Crystal record: In4SiS4 (Cc)

The starting structure is a guess, made by putting other elements into another crystal's structure, and relaxing or resizing it with learned potentials.

How was it computed?
We optimised the atoms and lattice with plane-wave PBEsol in VASP, keeping the symmetry. We then ran G0W0@PBEsol (VASP) on the result. For comparison we relaxed it with the machine-learned potential SevenNet-l3i5.

Computing times, on virtual CPUs of a shared Intel Xeon server
Method | k-points | One run
PBEsol (VASP) | 3×3×4 | 5.8 min on 2 CPUs
r2SCAN (VASP) | 3×3×4 | 5.3 min on 4 CPUs
mBEEF (VASP) | 3×3×4 | 6.2 min on 4 CPUs
HSE06 (VASP) | 2×2×2 | 2.8 min on 16 CPUs
G0W0@PBEsol (VASP) | 2×2×2 | 22 min on 16 CPUs
evGW0@r2SCAN (VASP) | 2×2×2 | 32 min on 16 CPUs
SevenNet-l3i5 | n/a | under 1 s on 1 CPU
One run is the wall time to compute the 18-atom cell from scratch, at fixed geometry with those k-points, plus any analysis of its bands, orbitals and charges, which differs between methods.

The G0W0@PBEsol k-mesh misses a band edge, which was reached by a step of 0.10 eV along the PBEsol bands. The formation energy's elemental references include the S8 molecule.

Where are the atoms?
The crystal is monoclinic, Cc (No. 9), with a = 13.688 Å, b = 10.845 Å, c = 6.563 Å, β = 115.7°. Its sites are Si 4a (0.1428, 0.7462, 0.047); S 4a (0.3066, 0.6839, 0.232), 4a (0.1529, 0.0796, 0.411), 4a (0.0613, 0.2442, 0.761), 4a (0.0578, 0.3911, 0.298); In 4a (0.4828, 0.4479, 0.468), 4a (0.3415, 0.1744, 0.387), 4a (0.3961, 0.1070, 0.973), 4a (0.2101, 0.4119, 0.082).

What does the calculation predict?
Property | PBEsol | G0W0@PBEsol | SevenNet-l3i5
Band gap (eV) | 0.60 | 0.86 | n/a
Formation energy (eV/atom) | −0.433 | n/a | −0.469
Volume per atom (Å³) | 24.39 | n/a | 26.98
Harmonic-mean hole mass (m_e) | 0.27 | n/a | n/a

In PBEsol the gap is indirect; the valence edge is mainly In s and S p; the conduction edge is mainly In p. The self-consistent evGW0@r2SCAN in the program VASP gives a band gap of 0.93 eV.